Relaxed structures from a DFT study of these cases:
- a single W adatom on Cu(111)
- a 2-atom W cluster on Cu(111)
- a 3-atom W cluster on Cu(111)
- a 4-atom W cluster on Cu(111)
- a 5-atom W cluster on Cu(111)
- a 6-atom W cluster on Cu(111)

They can include metastable forms and reference structures, such as a clean host or a free molecule. Learned potentials proposed many of the starting structures, and made any amorphous part.

A slab (Cu64W, net moment 4.7 μB), relaxed in r2SCAN+rVV10 with the first 32 atoms held:
65
Lattice="10.0709 0 0 5.0354 8.7217 0 0 0 24.7" pbc="T T F"
Cu 1.259 0.727 2
Cu 3.777 0.727 2
Cu 6.294 0.727 2
Cu 8.812 0.727 2
Cu 2.518 2.907 2
Cu 5.035 2.907 2
Cu 7.553 2.907 2
Cu 10.071 2.907 2
Cu 3.777 5.088 2
Cu 6.294 5.088 2
Cu 8.812 5.088 2
Cu 11.33 5.088 2
Cu 5.035 7.268 2
Cu 7.553 7.268 2
Cu 10.071 7.268 2
Cu 12.589 7.268 2
Cu 2.518 1.454 4.056
Cu 5.035 1.454 4.056
Cu 7.553 1.454 4.056
Cu 10.071 1.454 4.056
Cu 3.777 3.634 4.056
Cu 6.294 3.634 4.056
Cu 8.812 3.634 4.056
Cu 11.33 3.634 4.056
Cu 5.035 5.814 4.056
Cu 7.553 5.814 4.056
Cu 10.071 5.814 4.056
Cu 12.589 5.814 4.056
Cu 6.294 7.995 4.056
Cu 8.812 7.995 4.056
Cu 11.33 7.995 4.056
Cu 13.848 7.995 4.056
Cu 2.525 0.003 6.104
Cu 5.035 0 6.073
Cu 7.555 -0.001 6.074
Cu 10.065 0.003 6.103
Cu 1.259 2.18 6.091
Cu 3.778 2.172 6.104
Cu 6.294 2.19 6.071
Cu 8.811 2.173 6.103
Cu 5.033 4.361 6.085
Cu 7.555 4.36 6.084
Cu 10.076 4.364 6.102
Cu 12.583 4.364 6.102
Cu 3.781 6.539 6.077
Cu 6.294 6.544 6.085
Cu 8.806 6.537 6.073
Cu 11.331 6.54 6.075
Cu 1.26 0.729 8.125
Cu 6.297 0.786 8.079
Cu 2.517 2.904 8.125
Cu 5.033 2.921 8.121
Cu 7.556 2.921 8.12
Cu 10.074 2.904 8.124
Cu 3.784 5.08 8.12
Cu 6.294 5.089 8.113
Cu 8.803 5.079 8.12
Cu 10.026 7.237 8.087
Cu 12.628 7.243 8.099
Cu 5.045 7.265 8.121
Cu 7.542 7.264 8.121
Cu 3.799 0.714 8.176
Cu 8.795 0.716 8.171
Cu 11.33 5.104 8.166
W 11.306 8.027 10.073

A slab (Cu64W, net moment 4.7 μB), relaxed in r2SCAN+rVV10 with the first 32 atoms held:
65
Lattice="10.0709 0 0 5.0354 8.7217 0 0 0 24.7" pbc="T T F"
Cu 1.259 0.727 2
Cu 3.777 0.727 2
Cu 6.294 0.727 2
Cu 8.812 0.727 2
Cu 2.518 2.907 2
Cu 5.035 2.907 2
Cu 7.553 2.907 2
Cu 10.071 2.907 2
Cu 3.777 5.088 2
Cu 6.294 5.088 2
Cu 8.812 5.088 2
Cu 11.33 5.088 2
Cu 5.035 7.268 2
Cu 7.553 7.268 2
Cu 10.071 7.268 2
Cu 12.589 7.268 2
Cu 2.518 1.454 4.056
Cu 5.035 1.454 4.056
Cu 7.553 1.454 4.056
Cu 10.071 1.454 4.056
Cu 3.777 3.634 4.056
Cu 6.294 3.634 4.056
Cu 8.812 3.634 4.056
Cu 11.33 3.634 4.056
Cu 5.035 5.814 4.056
Cu 7.553 5.814 4.056
Cu 10.071 5.814 4.056
Cu 12.589 5.814 4.056
Cu 6.294 7.995 4.056
Cu 8.812 7.995 4.056
Cu 11.33 7.995 4.056
Cu 13.848 7.995 4.056
Cu 2.519 0.022 6.056
Cu 3.771 2.184 6.083
Cu 6.298 2.183 6.098
Cu 8.812 2.175 6.099
Cu 11.32 2.184 6.09
Cu 5.017 4.35 6.056
Cu 7.565 4.357 6.077
Cu 10.058 4.369 6.109
Cu 12.581 4.369 6.09
Cu 3.798 6.544 6.115
Cu 6.299 6.54 6.066
Cu 8.822 6.534 6.077
Cu 11.336 6.545 6.099
Cu 5.045 8.703 6.115
Cu 10.071 8.718 6.097
Cu 12.595 8.719 6.092
Cu 6.238 5.002 8.03
Cu 7.601 7.362 8.032
Cu 1.262 0.744 8.132
Cu 6.31 0.72 8.122
Cu 8.827 0.712 8.129
Cu 3.79 0.754 8.117
Cu 2.507 2.915 8.116
Cu 5.02 2.884 8.117
Cu 7.559 2.9 8.146
Cu 10.063 2.918 8.127
Cu 3.764 5.079 8.132
Cu 11.318 5.092 8.127
Cu 10.082 7.269 8.146
Cu 12.611 7.265 8.128
Cu 8.772 5.112 8.207
Cu 5.104 7.23 8.236
W 7.076 6.088 10.05

A slab (Cu64W, net moment 4.6 μB), relaxed in RPBE with the first 32 atoms held:
65
Lattice="10.3891 0 0 5.1946 8.9972 0 0 0 25.4805" pbc="T T F"
Cu 1.299 0.75 2.063
Cu 3.896 0.75 2.063
Cu 6.493 0.75 2.063
Cu 9.091 0.75 2.063
Cu 2.598 2.999 2.063
Cu 5.194 2.999 2.063
Cu 7.792 2.999 2.063
Cu 10.389 2.999 2.063
Cu 3.896 5.249 2.063
Cu 6.493 5.249 2.063
Cu 9.091 5.249 2.063
Cu 11.688 5.249 2.063
Cu 5.194 7.498 2.063
Cu 7.792 7.498 2.063
Cu 10.389 7.498 2.063
Cu 12.987 7.498 2.063
Cu 2.598 1.5 4.184
Cu 5.194 1.5 4.184
Cu 7.792 1.5 4.184
Cu 10.389 1.5 4.184
Cu 3.896 3.749 4.184
Cu 6.493 3.749 4.184
Cu 9.091 3.749 4.184
Cu 11.688 3.749 4.184
Cu 5.194 5.998 4.184
Cu 7.792 5.998 4.184
Cu 10.389 5.998 4.184
Cu 12.987 5.998 4.184
Cu 6.493 8.248 4.184
Cu 9.091 8.248 4.184
Cu 11.688 8.248 4.184
Cu 14.286 8.248 4.184
Cu 2.606 0.004 6.289
Cu 5.196 -0.001 6.262
Cu 10.382 0.004 6.288
Cu 1.299 2.249 6.276
Cu 3.898 2.24 6.289
Cu 9.089 2.241 6.288
Cu 6.493 2.254 6.26
Cu 5.192 4.498 6.268
Cu 7.793 4.498 6.267
Cu 10.395 4.503 6.287
Cu 12.98 4.503 6.287
Cu 3.897 6.747 6.264
Cu 9.088 6.746 6.261
Cu 11.688 6.749 6.263
Cu 6.493 6.751 6.267
Cu 12.986 8.996 6.262
Cu 6.495 0.81 8.342
Cu 10.342 7.467 8.348
Cu 3.918 0.737 8.425
Cu 9.072 0.739 8.42
Cu 1.3 0.752 8.37
Cu 2.596 2.996 8.37
Cu 5.192 3.014 8.364
Cu 7.795 3.014 8.363
Cu 10.392 2.997 8.369
Cu 3.905 5.24 8.363
Cu 6.493 5.249 8.356
Cu 9.08 5.239 8.363
Cu 11.688 5.266 8.417
Cu 5.206 7.494 8.363
Cu 7.779 7.493 8.363
Cu 13.03 7.472 8.356
W 11.672 8.268 10.342

A slab (Cu64W, net moment 4.3 μB), relaxed in PBEsol with the first 32 atoms held:
65
Lattice="10.08 0 0 5.04 8.7295 0 0 0 24.7222" pbc="T T F"
Cu 1.26 0.728 2.002
Cu 3.78 0.728 2.002
Cu 6.3 0.728 2.002
Cu 8.82 0.728 2.002
Cu 2.52 2.91 2.002
Cu 5.04 2.91 2.002
Cu 7.56 2.91 2.002
Cu 10.08 2.91 2.002
Cu 3.78 5.093 2.002
Cu 6.3 5.093 2.002
Cu 8.82 5.093 2.002
Cu 11.34 5.093 2.002
Cu 5.04 7.275 2.002
Cu 7.56 7.275 2.002
Cu 10.08 7.275 2.002
Cu 12.6 7.275 2.002
Cu 2.52 1.455 4.06
Cu 5.04 1.455 4.06
Cu 7.56 1.455 4.06
Cu 10.08 1.455 4.06
Cu 3.78 3.637 4.06
Cu 6.3 3.637 4.06
Cu 8.82 3.637 4.06
Cu 11.34 3.637 4.06
Cu 5.04 5.819 4.06
Cu 7.56 5.819 4.06
Cu 10.08 5.819 4.06
Cu 12.6 5.819 4.06
Cu 6.3 8.002 4.06
Cu 8.82 8.002 4.06
Cu 11.34 8.002 4.06
Cu 13.861 8.002 4.06
Cu 2.529 0.004 6.111
Cu 5.04 0 6.08
Cu 7.561 -0.001 6.081
Cu 10.073 0.004 6.11
Cu 1.26 2.182 6.096
Cu 3.781 2.173 6.111
Cu 6.3 2.194 6.073
Cu 8.819 2.174 6.11
Cu 5.037 4.364 6.088
Cu 7.562 4.364 6.088
Cu 10.087 4.369 6.109
Cu 12.593 4.369 6.109
Cu 3.787 6.543 6.077
Cu 8.812 6.542 6.075
Cu 11.341 6.546 6.082
Cu 6.299 6.551 6.088
Cu 1.261 0.73 8.13
Cu 6.302 0.8 8.088
Cu 2.518 2.906 8.13
Cu 5.037 2.926 8.125
Cu 7.564 2.926 8.124
Cu 10.084 2.907 8.13
Cu 3.79 5.082 8.124
Cu 6.299 5.093 8.115
Cu 8.809 5.081 8.124
Cu 10.022 7.237 8.095
Cu 12.653 7.242 8.103
Cu 5.053 7.271 8.124
Cu 7.546 7.27 8.124
Cu 3.805 0.713 8.192
Cu 8.799 0.715 8.188
Cu 11.34 5.113 8.184
W 11.324 8.024 9.992

A slab (Cu64W2), relaxed in r2SCAN+rVV10 with the first 32 atoms held:
66
Lattice="10.0709 0 0 5.0354 8.7217 0 0 0 24.7" pbc="T T F"
Cu 1.259 0.727 2
Cu 3.777 0.727 2
Cu 6.294 0.727 2
Cu 8.812 0.727 2
Cu 2.518 2.907 2
Cu 5.035 2.907 2
Cu 7.553 2.907 2
Cu 10.071 2.907 2
Cu 3.777 5.088 2
Cu 6.294 5.088 2
Cu 8.812 5.088 2
Cu 11.33 5.088 2
Cu 5.035 7.268 2
Cu 7.553 7.268 2
Cu 10.071 7.268 2
Cu 12.589 7.268 2
Cu 2.518 1.454 4.056
Cu 5.035 1.454 4.056
Cu 7.553 1.454 4.056
Cu 10.071 1.454 4.056
Cu 3.777 3.634 4.056
Cu 6.294 3.634 4.056
Cu 8.812 3.634 4.056
Cu 11.33 3.634 4.056
Cu 5.035 5.814 4.056
Cu 7.553 5.814 4.056
Cu 10.071 5.814 4.056
Cu 12.589 5.814 4.056
Cu 6.294 7.995 4.056
Cu 8.812 7.995 4.056
Cu 11.33 7.995 4.056
Cu 13.848 7.995 4.056
Cu 10.085 4.354 6.05
Cu 2.513 0.026 6.061
Cu 7.551 0.001 6.102
Cu 10.071 0.003 6.099
Cu 3.785 2.172 6.094
Cu 6.295 2.166 6.099
Cu 8.82 2.197 6.121
Cu 11.328 2.198 6.103
Cu 7.527 4.346 6.054
Cu 2.548 4.354 6.055
Cu 5.049 4.361 6.102
Cu 6.286 6.534 6.081
Cu 8.817 6.545 6.077
Cu 13.837 6.544 6.101
Cu 11.309 6.56 6.1
Cu 10.063 8.691 6.139
Cu 8.765 4.999 7.975
Cu 11.432 5.079 8.025
Cu 7.494 7.361 8.032
Cu 3.772 0.726 8.146
Cu 6.28 0.709 8.138
Cu 8.805 0.737 8.132
Cu 1.236 0.77 8.122
Cu 2.545 2.907 8.126
Cu 5.042 2.908 8.127
Cu 3.817 5.091 8.122
Cu 5.011 7.287 8.134
Cu 12.568 7.271 8.149
Cu 7.527 2.885 8.154
Cu 10.092 2.943 8.217
Cu 6.307 5.122 8.207
Cu 10.025 7.214 8.378
W 10.072 5.134 10.109
W 8.164 6.159 10.103

A slab (Cu64W2), relaxed in RPBE with the first 32 atoms held:
66
Lattice="10.3891 0 0 5.1946 8.9972 0 0 0 25.4805" pbc="T T F"
Cu 1.299 0.75 2.063
Cu 3.896 0.75 2.063
Cu 6.493 0.75 2.063
Cu 9.091 0.75 2.063
Cu 2.598 2.999 2.063
Cu 5.194 2.999 2.063
Cu 7.792 2.999 2.063
Cu 10.389 2.999 2.063
Cu 3.896 5.249 2.063
Cu 6.493 5.249 2.063
Cu 9.091 5.249 2.063
Cu 11.688 5.249 2.063
Cu 5.194 7.498 2.063
Cu 7.792 7.498 2.063
Cu 10.389 7.498 2.063
Cu 12.987 7.498 2.063
Cu 2.598 1.5 4.184
Cu 5.194 1.5 4.184
Cu 7.792 1.5 4.184
Cu 10.389 1.5 4.184
Cu 3.896 3.749 4.184
Cu 6.493 3.749 4.184
Cu 9.091 3.749 4.184
Cu 11.688 3.749 4.184
Cu 5.194 5.998 4.184
Cu 7.792 5.998 4.184
Cu 10.389 5.998 4.184
Cu 12.987 5.998 4.184
Cu 6.493 8.248 4.184
Cu 9.091 8.248 4.184
Cu 11.688 8.248 4.184
Cu 14.286 8.248 4.184
Cu 2.593 0.023 6.248
Cu 2.624 4.494 6.241
Cu 7.769 4.486 6.245
Cu 10.397 4.496 6.242
Cu 7.788 0.002 6.286
Cu 10.388 0.004 6.281
Cu 3.904 2.24 6.277
Cu 6.491 2.233 6.279
Cu 9.1 2.267 6.306
Cu 11.683 2.271 6.287
Cu 5.212 4.5 6.288
Cu 6.486 6.741 6.267
Cu 9.096 6.746 6.271
Cu 11.664 6.767 6.287
Cu 14.272 6.751 6.283
Cu 10.379 8.961 6.326
Cu 9.031 5.146 8.25
Cu 11.791 5.239 8.276
Cu 7.731 7.592 8.28
Cu 3.89 0.747 8.391
Cu 6.477 0.73 8.382
Cu 1.273 0.796 8.36
Cu 9.083 0.76 8.375
Cu 2.626 2.997 8.364
Cu 5.2 3.001 8.367
Cu 7.757 2.964 8.387
Cu 3.94 5.252 8.36
Cu 5.167 7.519 8.371
Cu 12.964 7.5 8.393
Cu 10.413 3.042 8.475
Cu 6.511 5.291 8.468
Cu 10.348 7.451 8.675
W 10.384 5.35 10.396
W 8.492 6.401 10.394

A slab (Cu64W2), relaxed in PBEsol with the first 32 atoms held:
66
Lattice="10.08 0 0 5.04 8.7295 0 0 0 24.7222" pbc="T T F"
Cu 1.26 0.728 2.002
Cu 3.78 0.728 2.002
Cu 6.3 0.728 2.002
Cu 8.82 0.728 2.002
Cu 2.52 2.91 2.002
Cu 5.04 2.91 2.002
Cu 7.56 2.91 2.002
Cu 10.08 2.91 2.002
Cu 3.78 5.093 2.002
Cu 6.3 5.093 2.002
Cu 8.82 5.093 2.002
Cu 11.34 5.093 2.002
Cu 5.04 7.275 2.002
Cu 7.56 7.275 2.002
Cu 10.08 7.275 2.002
Cu 12.6 7.275 2.002
Cu 2.52 1.455 4.06
Cu 5.04 1.455 4.06
Cu 7.56 1.455 4.06
Cu 10.08 1.455 4.06
Cu 3.78 3.637 4.06
Cu 6.3 3.637 4.06
Cu 8.82 3.637 4.06
Cu 11.34 3.637 4.06
Cu 5.04 5.819 4.06
Cu 7.56 5.819 4.06
Cu 10.08 5.819 4.06
Cu 12.6 5.819 4.06
Cu 6.3 8.002 4.06
Cu 8.82 8.002 4.06
Cu 11.34 8.002 4.06
Cu 13.861 8.002 4.06
Cu 2.515 0.026 6.067
Cu 7.557 0.002 6.106
Cu 10.08 0.003 6.102
Cu 3.789 2.174 6.099
Cu 6.3 2.166 6.103
Cu 8.828 2.2 6.127
Cu 11.337 2.201 6.108
Cu 7.531 4.348 6.056
Cu 2.55 4.358 6.06
Cu 5.054 4.365 6.108
Cu 10.095 4.358 6.054
Cu 6.291 6.539 6.086
Cu 13.848 6.549 6.105
Cu 8.825 6.552 6.085
Cu 11.318 6.567 6.106
Cu 10.071 8.697 6.146
Cu 8.767 4.997 7.973
Cu 11.444 5.084 8.031
Cu 7.499 7.37 8.039
Cu 6.284 0.708 8.143
Cu 8.812 0.738 8.136
Cu 1.235 0.771 8.126
Cu 2.546 2.909 8.129
Cu 5.046 2.911 8.13
Cu 3.822 5.096 8.125
Cu 5.013 7.295 8.137
Cu 3.775 0.726 8.152
Cu 7.53 2.884 8.16
Cu 10.101 2.947 8.23
Cu 6.312 5.127 8.219
Cu 12.578 7.278 8.154
Cu 10.033 7.22 8.411
W 10.066 5.128 10.086
W 8.173 6.153 10.083

A slab (Cu64W3), relaxed in r2SCAN+rVV10 with the first 32 atoms held:
67
Lattice="10.0709 0 0 5.0354 8.7217 0 0 0 24.7" pbc="T T F"
Cu 1.259 0.727 2
Cu 3.777 0.727 2
Cu 6.294 0.727 2
Cu 8.812 0.727 2
Cu 2.518 2.907 2
Cu 5.035 2.907 2
Cu 7.553 2.907 2
Cu 10.071 2.907 2
Cu 3.777 5.088 2
Cu 6.294 5.088 2
Cu 8.812 5.088 2
Cu 11.33 5.088 2
Cu 5.035 7.268 2
Cu 7.553 7.268 2
Cu 10.071 7.268 2
Cu 12.589 7.268 2
Cu 2.518 1.454 4.056
Cu 5.035 1.454 4.056
Cu 7.553 1.454 4.056
Cu 10.071 1.454 4.056
Cu 3.777 3.634 4.056
Cu 6.294 3.634 4.056
Cu 8.812 3.634 4.056
Cu 11.33 3.634 4.056
Cu 5.035 5.814 4.056
Cu 7.553 5.814 4.056
Cu 10.071 5.814 4.056
Cu 12.589 5.814 4.056
Cu 6.294 7.995 4.056
Cu 8.812 7.995 4.056
Cu 11.33 7.995 4.056
Cu 13.848 7.995 4.056
Cu 2.538 0.005 6.109
Cu 5.067 0.026 6.096
Cu 7.561 0.023 6.059
Cu 1.267 2.181 6.109
Cu 3.787 2.195 6.109
Cu 6.32 2.167 6.121
Cu 8.835 2.217 6.06
Cu 5.069 4.343 6.06
Cu 7.566 4.367 6.105
Cu 10.094 4.388 6.121
Cu 12.575 4.374 6.096
Cu 3.805 6.543 6.059
Cu 6.283 6.546 6.121
Cu 8.792 6.541 6.06
Cu 11.329 6.535 6.059
Cu 5.055 8.702 6.098
Cu 8.878 0.826 8.024
Cu 3.844 5.002 8.023
Cu 9.979 7.274 8.023
Cu 12.602 7.274 7.968
Cu 5.077 2.87 8.136
Cu 7.578 2.916 8.146
Cu 10.109 2.96 8.135
Cu 6.304 5.084 8.147
Cu 8.818 5.103 8.146
Cu 7.514 7.273 8.135
Cu 1.273 0.732 8.153
Cu 3.792 0.735 8.152
Cu 2.529 2.915 8.153
Cu 6.337 0.696 8.307
Cu 11.361 5.138 8.309
Cu 5.002 7.269 8.31
W 13.259 6.088 10.182
W 11.248 7.299 10.185
W 13.298 8.436 10.185

A slab (Cu64W3), relaxed in r2SCAN+rVV10 with the first 32 atoms held:
67
Lattice="10.0709 0 0 5.0354 8.7217 0 0 0 24.7" pbc="T T F"
Cu 1.259 0.727 2
Cu 3.777 0.727 2
Cu 6.294 0.727 2
Cu 8.812 0.727 2
Cu 2.518 2.907 2
Cu 5.035 2.907 2
Cu 7.553 2.907 2
Cu 10.071 2.907 2
Cu 3.777 5.088 2
Cu 6.294 5.088 2
Cu 8.812 5.088 2
Cu 11.33 5.088 2
Cu 5.035 7.268 2
Cu 7.553 7.268 2
Cu 10.071 7.268 2
Cu 12.589 7.268 2
Cu 2.518 1.454 4.056
Cu 5.035 1.454 4.056
Cu 7.553 1.454 4.056
Cu 10.071 1.454 4.056
Cu 3.777 3.634 4.056
Cu 6.294 3.634 4.056
Cu 8.812 3.634 4.056
Cu 11.33 3.634 4.056
Cu 5.035 5.814 4.056
Cu 7.553 5.814 4.056
Cu 10.071 5.814 4.056
Cu 12.589 5.814 4.056
Cu 6.294 7.995 4.056
Cu 8.812 7.995 4.056
Cu 11.33 7.995 4.056
Cu 13.848 7.995 4.056
Cu 2.518 0.001 6.108
Cu 7.579 0.005 6.094
Cu 10.06 0.021 6.123
Cu 1.29 2.175 6.062
Cu 3.801 2.179 6.123
Cu 6.277 2.176 6.06
Cu 8.825 2.168 6.059
Cu 5.027 4.335 6.096
Cu 7.556 4.378 6.059
Cu 10.052 4.379 6.097
Cu 12.582 4.359 6.108
Cu 3.782 6.536 6.109
Cu 8.798 6.521 6.123
Cu 11.331 6.548 6.108
Cu 6.284 6.573 6.06
Cu 10.049 8.697 6.06
Cu 6.243 0.633 8.021
Cu 7.556 2.907 7.969
Cu 10.174 2.907 8.029
Cu 6.241 5.18 8.023
Cu 2.568 2.906 8.137
Cu 10.043 7.223 8.137
Cu 5.011 7.315 8.137
Cu 7.543 7.27 8.15
Cu 1.266 0.736 8.15
Cu 3.782 0.717 8.151
Cu 3.776 5.086 8.151
Cu 11.329 5.088 8.15
Cu 12.591 7.267 8.151
Cu 8.792 0.768 8.309
Cu 5.082 2.904 8.31
Cu 8.785 5.049 8.307
W 6.843 1.745 10.184
W 8.898 2.877 10.189
W 6.891 4.091 10.185

A slab (Cu64W3), relaxed in RPBE with the first 32 atoms held:
67
Lattice="10.3891 0 0 5.1946 8.9972 0 0 0 25.4805" pbc="T T F"
Cu 1.299 0.75 2.063
Cu 3.896 0.75 2.063
Cu 6.493 0.75 2.063
Cu 9.091 0.75 2.063
Cu 2.598 2.999 2.063
Cu 5.194 2.999 2.063
Cu 7.792 2.999 2.063
Cu 10.389 2.999 2.063
Cu 3.896 5.249 2.063
Cu 6.493 5.249 2.063
Cu 9.091 5.249 2.063
Cu 11.688 5.249 2.063
Cu 5.194 7.498 2.063
Cu 7.792 7.498 2.063
Cu 10.389 7.498 2.063
Cu 12.987 7.498 2.063
Cu 2.598 1.5 4.184
Cu 5.194 1.5 4.184
Cu 7.792 1.5 4.184
Cu 10.389 1.5 4.184
Cu 3.896 3.749 4.184
Cu 6.493 3.749 4.184
Cu 9.091 3.749 4.184
Cu 11.688 3.749 4.184
Cu 5.194 5.998 4.184
Cu 7.792 5.998 4.184
Cu 10.389 5.998 4.184
Cu 12.987 5.998 4.184
Cu 6.493 8.248 4.184
Cu 9.091 8.248 4.184
Cu 11.688 8.248 4.184
Cu 14.286 8.248 4.184
Cu 1.329 2.245 6.246
Cu 6.479 2.245 6.248
Cu 9.101 2.24 6.247
Cu 7.795 4.513 6.248
Cu 6.482 6.773 6.249
Cu 10.373 8.975 6.249
Cu 2.598 -0.001 6.284
Cu 7.817 0.01 6.288
Cu 10.375 0.024 6.305
Cu 3.924 2.249 6.305
Cu 5.19 4.472 6.288
Cu 10.368 4.516 6.285
Cu 12.98 4.499 6.292
Cu 3.899 6.743 6.292
Cu 9.077 6.724 6.305
Cu 11.691 6.754 6.292
Cu 7.792 2.998 8.22
Cu 6.438 0.664 8.287
Cu 10.495 2.996 8.277
Cu 6.444 5.338 8.287
Cu 3.897 0.738 8.381
Cu 1.308 0.756 8.381
Cu 2.65 3 8.374
Cu 3.898 5.245 8.398
Cu 11.682 5.249 8.398
Cu 5.169 7.543 8.375
Cu 7.781 7.501 8.382
Cu 10.364 7.454 8.374
Cu 12.988 7.504 8.398
Cu 9.081 0.801 8.582
Cu 5.245 2.984 8.582
Cu 9.053 5.213 8.582
W 7.199 1.772 10.486
W 9.169 3.085 10.482
W 7.048 4.137 10.486

A slab (Cu64W3), relaxed in PBEsol with the first 32 atoms held:
67
Lattice="10.08 0 0 5.04 8.7295 0 0 0 24.7222" pbc="T T F"
Cu 1.26 0.728 2.002
Cu 3.78 0.728 2.002
Cu 6.3 0.728 2.002
Cu 8.82 0.728 2.002
Cu 2.52 2.91 2.002
Cu 5.04 2.91 2.002
Cu 7.56 2.91 2.002
Cu 10.08 2.91 2.002
Cu 3.78 5.093 2.002
Cu 6.3 5.093 2.002
Cu 8.82 5.093 2.002
Cu 11.34 5.093 2.002
Cu 5.04 7.275 2.002
Cu 7.56 7.275 2.002
Cu 10.08 7.275 2.002
Cu 12.6 7.275 2.002
Cu 2.52 1.455 4.06
Cu 5.04 1.455 4.06
Cu 7.56 1.455 4.06
Cu 10.08 1.455 4.06
Cu 3.78 3.637 4.06
Cu 6.3 3.637 4.06
Cu 8.82 3.637 4.06
Cu 11.34 3.637 4.06
Cu 5.04 5.819 4.06
Cu 7.56 5.819 4.06
Cu 10.08 5.819 4.06
Cu 12.6 5.819 4.06
Cu 6.3 8.002 4.06
Cu 8.82 8.002 4.06
Cu 11.34 8.002 4.06
Cu 13.861 8.002 4.06
Cu 2.52 0 6.11
Cu 7.587 0.007 6.102
Cu 10.069 0.022 6.126
Cu 1.293 2.176 6.064
Cu 3.804 2.181 6.127
Cu 6.283 2.176 6.065
Cu 8.834 2.171 6.065
Cu 5.032 4.338 6.102
Cu 7.563 4.383 6.065
Cu 10.061 4.385 6.102
Cu 12.593 4.363 6.113
Cu 3.785 6.542 6.112
Cu 8.807 6.527 6.126
Cu 6.289 6.579 6.064
Cu 11.342 6.554 6.112
Cu 10.058 8.704 6.065
Cu 6.245 0.633 8.03
Cu 7.56 2.91 7.975
Cu 10.19 2.91 8.028
Cu 6.245 5.188 8.029
Cu 2.575 2.909 8.141
Cu 10.051 7.228 8.14
Cu 5.014 7.323 8.14
Cu 1.268 0.736 8.152
Cu 3.783 0.717 8.152
Cu 3.779 5.091 8.157
Cu 11.339 5.094 8.157
Cu 7.549 7.277 8.152
Cu 12.602 7.275 8.157
Cu 8.803 0.773 8.327
Cu 5.087 2.902 8.326
Cu 8.79 5.055 8.327
W 6.887 1.733 10.18
W 8.918 2.916 10.178
W 6.877 4.082 10.179

A slab (Cu64W4), relaxed in r2SCAN+rVV10 with the first 32 atoms held:
68
Lattice="10.0709 0 0 5.0354 8.7217 0 0 0 24.7" pbc="T T F"
Cu 1.259 0.727 2
Cu 3.777 0.727 2
Cu 6.294 0.727 2
Cu 8.812 0.727 2
Cu 2.518 2.907 2
Cu 5.035 2.907 2
Cu 7.553 2.907 2
Cu 10.071 2.907 2
Cu 3.777 5.088 2
Cu 6.294 5.088 2
Cu 8.812 5.088 2
Cu 11.33 5.088 2
Cu 5.035 7.268 2
Cu 7.553 7.268 2
Cu 10.071 7.268 2
Cu 12.589 7.268 2
Cu 2.518 1.454 4.056
Cu 5.035 1.454 4.056
Cu 7.553 1.454 4.056
Cu 10.071 1.454 4.056
Cu 3.777 3.634 4.056
Cu 6.294 3.634 4.056
Cu 8.812 3.634 4.056
Cu 11.33 3.634 4.056
Cu 5.035 5.814 4.056
Cu 7.553 5.814 4.056
Cu 10.071 5.814 4.056
Cu 12.589 5.814 4.056
Cu 6.294 7.995 4.056
Cu 8.812 7.995 4.056
Cu 11.33 7.995 4.056
Cu 13.848 7.995 4.056
Cu 0.006 0.003 6.125
Cu 2.54 0.012 6.124
Cu 5.048 0.013 6.074
Cu 7.566 0.008 6.074
Cu 1.281 2.193 6.124
Cu 3.8 2.193 6.105
Cu 6.318 2.209 6.071
Cu 8.828 2.177 6.109
Cu 2.536 4.364 6.075
Cu 5.072 4.366 6.071
Cu 7.578 4.375 6.092
Cu 10.079 4.359 6.088
Cu 3.791 6.547 6.074
Cu 8.814 6.548 6.088
Cu 11.327 6.539 6.07
Cu 6.3 6.556 6.109
Cu 6.295 0.812 8.076
Cu 7.58 2.942 8.132
Cu 3.851 5.045 8.076
Cu 11.35 5.016 8.097
Cu 6.338 5.092 8.132
Cu 10.019 7.32 8.097
Cu 12.58 7.262 8.058
Cu 1.259 0.726 8.171
Cu 8.806 0.748 8.197
Cu 3.794 0.759 8.176
Cu 2.554 2.905 8.176
Cu 5.069 2.926 8.153
Cu 10.076 2.9 8.161
Cu 8.843 5.105 8.165
Cu 5.052 7.251 8.196
Cu 7.551 7.275 8.16
W 12.779 5.788 10.219
W 10.419 6.014 10.241
W 11.403 8.172 10.219
W 13.76 7.943 10.297

A slab (Cu64W4), relaxed in r2SCAN+rVV10 with the first 32 atoms held:
68
Lattice="10.0709 0 0 5.0354 8.7217 0 0 0 24.7" pbc="T T F"
Cu 1.259 0.727 2
Cu 3.777 0.727 2
Cu 6.294 0.727 2
Cu 8.812 0.727 2
Cu 2.518 2.907 2
Cu 5.035 2.907 2
Cu 7.553 2.907 2
Cu 10.071 2.907 2
Cu 3.777 5.088 2
Cu 6.294 5.088 2
Cu 8.812 5.088 2
Cu 11.33 5.088 2
Cu 5.035 7.268 2
Cu 7.553 7.268 2
Cu 10.071 7.268 2
Cu 12.589 7.268 2
Cu 2.518 1.454 4.056
Cu 5.035 1.454 4.056
Cu 7.553 1.454 4.056
Cu 10.071 1.454 4.056
Cu 3.777 3.634 4.056
Cu 6.294 3.634 4.056
Cu 8.812 3.634 4.056
Cu 11.33 3.634 4.056
Cu 5.035 5.814 4.056
Cu 7.553 5.814 4.056
Cu 10.071 5.814 4.056
Cu 12.589 5.814 4.056
Cu 6.294 7.995 4.056
Cu 8.812 7.995 4.056
Cu 11.33 7.995 4.056
Cu 13.848 7.995 4.056
Cu 0.009 0.005 6.09
Cu 2.526 0.008 6.109
Cu 5.04 0.004 6.081
Cu 7.564 0.016 6.067
Cu 1.271 2.183 6.109
Cu 3.801 2.193 6.107
Cu 6.318 2.205 6.077
Cu 8.829 2.202 6.087
Cu 2.524 4.362 6.081
Cu 5.069 4.368 6.077
Cu 7.58 4.376 6.119
Cu 10.096 4.372 6.112
Cu 3.797 6.542 6.067
Cu 6.323 6.545 6.087
Cu 11.34 6.546 6.092
Cu 8.835 6.557 6.112
Cu 3.767 0.739 8.141
Cu 6.257 0.785 8.076
Cu 8.82 0.799 8.108
Cu 2.525 2.891 8.14
Cu 3.808 5.026 8.077
Cu 5.105 7.239 8.106
Cu 12.626 7.288 8.061
Cu 1.254 0.724 8.18
Cu 5.048 2.914 8.155
Cu 7.558 2.928 8.165
Cu 10.095 2.928 8.155
Cu 6.314 5.082 8.166
Cu 8.849 5.108 8.169
Cu 11.368 5.08 8.192
Cu 7.585 7.277 8.155
Cu 10.086 7.303 8.194
W 7.376 0.03 10.228
W 3.723 6.375 10.227
W 11.435 6.598 10.302
W 14.773 8.529 10.267
